Relaxed structures: I4/mmm SnF4(001) on P63/mmc MoSe2(0001)

5 cells of SnF4(001) on 9 of MoSe2(0001), with [110] along [1-100]; the film is strained by +3.6% and −0.3% in the plane and −0.2% along its normal. The learned potential PET-MAD placed the film on the substrate, for up to three pairs of terminations. DFT then relaxed up to 6 Å on each side of the interface, with the rest of the substrate held and the rest of the film rigid, and the same atoms of each slab alone.

The interface (100 F, 36 Mo, 72 Se and 25 Sn atoms), relaxed in r2SCAN+rVV10:
233
Lattice="0 5.733 0 -14.8948 -2.8665 0 0 0 60.48" pbc="T T F"
Se -13.235 -1.911 7.868
Se -14.89 0.955 7.868
Se -11.58 0.955 7.868
Se -8.27 0.955 7.868
Se -4.96 0.955 7.868
Se -1.65 0.955 7.868
Se -9.925 3.822 7.868
Se -6.615 3.822 7.868
Se -3.305 3.822 7.868
Mo -14.892 -0.956 9.523
Mo -11.582 -0.956 9.523
Mo -8.272 -0.956 9.523
Mo -13.237 1.91 9.523
Mo -9.927 1.91 9.523
Mo -6.617 1.91 9.523
Mo -3.307 1.91 9.523
Mo -4.962 4.777 9.523
Mo -1.652 4.777 9.523
Se -13.237 -1.913 11.172
Se -14.892 0.954 11.172
Se -11.582 0.954 11.172
Se -8.273 0.954 11.172
Se -4.963 0.954 11.172
Se -1.653 0.954 11.172
Se -9.928 3.821 11.172
Se -6.617 3.821 11.172
Se -3.308 3.82 11.172
Se -11.585 -0.955 14.457
Se -8.275 -0.956 14.457
Se -4.965 -0.956 14.457
Se -13.24 1.911 14.457
Se -9.93 1.911 14.457
Se -6.62 1.911 14.457
Se -3.31 1.911 14.457
Se 0 1.911 14.457
Se -1.655 4.777 14.457
Mo -13.24 -1.911 16.116
Mo -9.93 -1.911 16.116
Mo -11.585 0.955 16.116
Mo -8.275 0.955 16.116
Mo -4.965 0.955 16.116
Mo -1.655 0.955 16.116
Mo -6.62 3.822 16.116
Mo -3.31 3.822 16.116
Mo 0 3.822 16.116
Se -11.585 -0.955 17.775
Se -8.275 -0.956 17.775
Se -4.965 -0.956 17.775
Se -13.24 1.911 17.775
Se -9.93 1.911 17.775
Se -6.62 1.911 17.775
Se -3.31 1.911 17.775
Se 0 1.911 17.775
Se -1.655 4.777 17.775
Se -13.24 -1.911 21.02
Se -9.93 -1.911 21.02
Se -11.585 0.955 21.02
Se -8.275 0.955 21.02
Se -4.965 0.955 21.02
Se -1.655 0.955 21.02
Se -6.62 3.822 21.02
Se -3.31 3.822 21.02
Se 0 3.822 21.02
Mo -11.585 -0.955 22.679
Mo -8.275 -0.956 22.679
Mo -4.965 -0.956 22.679
Mo -13.24 1.911 22.679
Mo -9.93 1.911 22.679
Mo -6.62 1.911 22.679
Mo -3.31 1.911 22.679
Mo 0 1.911 22.679
Mo -1.655 4.777 22.679
Se -13.24 -1.911 24.338
Se -9.93 -1.911 24.338
Se -11.585 0.955 24.338
Se -8.275 0.955 24.338
Se -4.965 0.955 24.338
Se -1.655 0.955 24.338
Se -6.62 3.822 24.338
Se -3.31 3.822 24.338
Se 0 3.822 24.338
Se -11.584 -0.966 27.555
Se -8.275 -0.961 27.553
Se -13.239 1.904 27.553
Se -9.933 1.902 27.553
Se -6.62 1.905 27.553
Se -3.311 1.901 27.555
Se 0 1.906 27.554
Se -4.962 4.769 27.554
Se -1.656 4.771 27.553
Mo -13.24 -1.919 29.207
Mo -11.587 0.945 29.208
Mo -4.968 0.945 29.208
Mo -1.655 0.948 29.207
Mo -8.276 0.952 29.205
Mo -9.927 3.812 29.208
Mo -6.619 3.818 29.205
Mo -3.308 3.811 29.209
Mo 0 3.82 29.205
Se -11.582 -0.971 30.86
Se -8.272 -0.956 30.859
Se -13.24 1.905 30.864
Se -9.935 1.899 30.863
Se -6.623 1.911 30.859
Se -3.313 1.895 30.86
Se 0 1.913 30.857
Se -4.96 4.765 30.863
Se -1.655 4.771 30.864
F -14.89 -2.472 33.518
F -5.958 0.439 33.52
F -11.915 0.508 33.522
F -8.927 3.304 33.521
F -2.971 3.374 33.523
F -13.401 -0.976 35.317
F -10.426 -0.978 35.325
F -7.449 -0.972 35.346
F -7.437 1.894 35.345
F -4.459 1.888 35.325
F -1.483 1.891 35.318
Sn -14.89 -2.412 35.402
Sn -11.911 0.46 35.404
Sn -5.953 0.457 35.404
F -13.398 1.892 35.369
F -10.417 1.888 35.358
Sn -8.932 3.323 35.405
Sn -2.974 3.326 35.405
F -4.468 4.755 35.357
F -1.486 4.758 35.369
F -14.89 -2.389 37.284
F -11.912 0.44 37.287
F -14.889 0.461 37.304
F -8.932 0.459 37.305
F -5.951 0.464 37.287
F -2.975 0.455 37.304
F -11.91 3.322 37.305
F -8.935 3.33 37.288
F -5.954 3.324 37.305
F -2.974 3.307 37.287
F -13.401 -0.976 39.198
F -10.421 -0.976 39.198
F -7.443 -0.976 39.198
Sn -14.889 0.459 39.199
Sn -8.931 0.459 39.199
Sn -2.973 0.459 39.199
F -13.4 1.891 39.198
F -10.422 1.891 39.198
F -7.442 1.891 39.198
F -4.464 1.891 39.198
F -1.484 1.891 39.198
Sn -11.91 3.325 39.199
Sn -5.952 3.325 39.199
F -4.463 4.757 39.198
F -1.485 4.757 39.198
F -14.891 -2.409 41.099
F -14.89 0.456 41.094
F -11.912 0.458 41.099
F -8.932 0.456 41.094
F -5.954 0.458 41.099
F -2.974 0.456 41.094
F -11.911 3.323 41.094
F -8.933 3.324 41.099
F -5.953 3.323 41.094
F -2.975 3.324 41.099
Sn -14.889 -2.408 42.994
F -13.4 -0.976 42.994
F -10.422 -0.976 42.994
F -7.442 -0.976 42.994
Sn -11.91 0.459 42.994
Sn -5.952 0.459 42.994
F -13.401 1.891 42.994
F -10.421 1.891 42.994
F -7.443 1.891 42.994
F -4.463 1.891 42.994
F -1.485 1.891 42.994
Sn -8.931 3.325 42.994
Sn -2.973 3.325 42.994
F -4.464 4.757 42.994
F -1.484 4.757 42.994
F -14.89 -2.41 44.889
F -14.891 0.458 44.894
F -11.911 0.456 44.889
F -8.933 0.458 44.894
F -5.953 0.456 44.889
F -2.975 0.458 44.894
F -11.912 3.325 44.894
F -8.932 3.323 44.889
F -5.954 3.325 44.894
F -2.974 3.323 44.889
F -13.401 -0.976 46.789
F -10.421 -0.976 46.789
F -7.443 -0.976 46.789
Sn -14.889 0.459 46.79
Sn -8.931 0.459 46.79
Sn -2.973 0.459 46.79
F -13.4 1.891 46.789
F -10.422 1.891 46.789
F -7.442 1.891 46.789
F -4.464 1.891 46.789
F -1.484 1.891 46.789
Sn -11.91 3.325 46.79
Sn -5.952 3.325 46.79
F -4.463 4.757 46.789
F -1.485 4.757 46.789
F -14.892 0.459 48.677
F -8.934 0.459 48.677
F -2.976 0.459 48.677
F -11.912 3.326 48.677
F -5.955 3.326 48.677
F -14.892 -2.408 48.823
F -11.913 0.459 48.823
F -5.955 0.458 48.823
F -8.934 3.325 48.823
F -2.976 3.325 48.823
Sn -14.888 -2.415 50.709
F -13.399 -0.982 50.722
F -10.42 -0.98 50.721
F -7.441 -0.982 50.722
Sn -11.909 0.452 50.709
Sn -5.951 0.452 50.709
F -13.399 1.887 50.721
F -10.42 1.885 50.722
F -7.441 1.887 50.721
F -4.462 1.885 50.722
F -1.483 1.887 50.721
Sn -8.93 3.318 50.709
Sn -2.972 3.318 50.709
F -4.462 4.753 50.721
F -1.483 4.751 50.722
F -14.892 -2.412 52.583
F -11.913 0.455 52.583
F -5.955 0.455 52.583
F -8.934 3.321 52.583
F -2.976 3.321 52.583

The strained slab of I4/mmm SnF4(001) alone (100 F and 25 Sn atoms), relaxed in r2SCAN+rVV10:
125
Lattice="0 5.733 0 -14.8948 -2.8665 0 0 0 33.6" pbc="T T F"
F -14.887 -2.416 7.26
F -11.908 0.451 7.259
F -5.953 0.451 7.262
F -8.93 3.318 7.26
F -2.971 3.318 7.261
Sn -14.887 -2.415 9.129
F -13.398 -0.982 9.111
F -10.419 -0.982 9.112
F -7.441 -0.981 9.112
Sn -11.908 0.451 9.128
Sn -5.951 0.451 9.131
F -13.398 1.885 9.112
F -10.419 1.885 9.111
F -7.441 1.884 9.113
F -4.462 1.886 9.113
F -1.482 1.885 9.114
Sn -8.93 3.318 9.128
Sn -2.971 3.318 9.13
F -4.462 4.75 9.115
F -1.482 4.751 9.111
F -14.887 -2.414 11.014
F -11.908 0.452 11.012
F -5.951 0.452 11.016
F -8.929 3.32 11.013
F -2.972 3.32 11.014
F -14.888 0.453 11.12
F -8.929 0.452 11.119
F -2.972 0.453 11.119
F -11.909 3.321 11.119
F -5.951 3.32 11.119
F -13.399 -0.978 13.004
F -10.418 -0.978 13.004
F -7.441 -0.978 13.004
Sn -14.886 0.457 13.005
Sn -8.928 0.457 13.005
Sn -2.971 0.457 13.005
F -13.397 1.889 13.004
F -10.419 1.889 13.004
F -7.439 1.889 13.004
F -4.462 1.889 13.004
F -1.481 1.889 13.004
Sn -11.907 3.323 13.005
Sn -5.95 3.323 13.005
F -4.46 4.755 13.004
F -1.483 4.755 13.004
F -14.888 -2.41 14.904
F -14.888 0.454 14.899
F -11.909 0.456 14.904
F -8.93 0.454 14.899
F -5.951 0.456 14.904
F -2.972 0.454 14.899
F -11.909 3.321 14.899
F -8.93 3.322 14.904
F -5.951 3.321 14.899
F -2.972 3.322 14.904
Sn -14.886 -2.41 16.8
F -13.397 -0.978 16.799
F -10.419 -0.978 16.799
F -7.439 -0.978 16.799
Sn -11.907 0.457 16.8
Sn -5.95 0.457 16.8
F -13.399 1.889 16.799
F -10.418 1.889 16.799
F -7.441 1.889 16.799
F -4.46 1.889 16.799
F -1.483 1.889 16.799
Sn -8.928 3.323 16.8
Sn -2.971 3.323 16.8
F -4.462 4.755 16.799
F -1.481 4.755 16.799
F -14.888 -2.412 18.695
F -14.888 0.456 18.7
F -11.909 0.454 18.695
F -8.93 0.456 18.7
F -5.951 0.454 18.695
F -2.972 0.456 18.7
F -11.909 3.322 18.7
F -8.93 3.321 18.695
F -5.951 3.322 18.7
F -2.972 3.321 18.695
F -13.399 -0.978 20.595
F -10.418 -0.978 20.595
F -7.441 -0.978 20.595
Sn -14.886 0.457 20.595
Sn -8.928 0.457 20.595
Sn -2.971 0.457 20.595
F -13.397 1.889 20.595
F -10.419 1.889 20.595
F -7.439 1.889 20.595
F -4.462 1.889 20.595
F -1.481 1.889 20.595
Sn -11.907 3.323 20.595
Sn -5.95 3.323 20.595
F -4.46 4.755 20.595
F -1.483 4.755 20.595
F -14.889 0.457 22.483
F -8.931 0.457 22.483
F -2.973 0.457 22.483
F -11.91 3.324 22.483
F -5.952 3.324 22.483
F -14.889 -2.41 22.628
F -11.911 0.457 22.628
F -5.953 0.456 22.628
F -8.932 3.323 22.628
F -2.974 3.323 22.628
Sn -14.886 -2.417 24.515
F -13.396 -0.984 24.528
F -10.418 -0.982 24.527
F -7.439 -0.984 24.528
Sn -11.907 0.45 24.515
Sn -5.949 0.45 24.515
F -13.397 1.885 24.527
F -10.418 1.883 24.528
F -7.439 1.885 24.527
F -4.46 1.883 24.528
F -1.481 1.885 24.527
Sn -8.928 3.316 24.515
Sn -2.97 3.316 24.515
F -1.481 4.749 24.528
F -4.46 4.751 24.527
F -14.89 -2.413 26.389
F -11.911 0.453 26.389
F -5.953 0.453 26.389
F -8.932 3.319 26.389
F -2.974 3.319 26.389
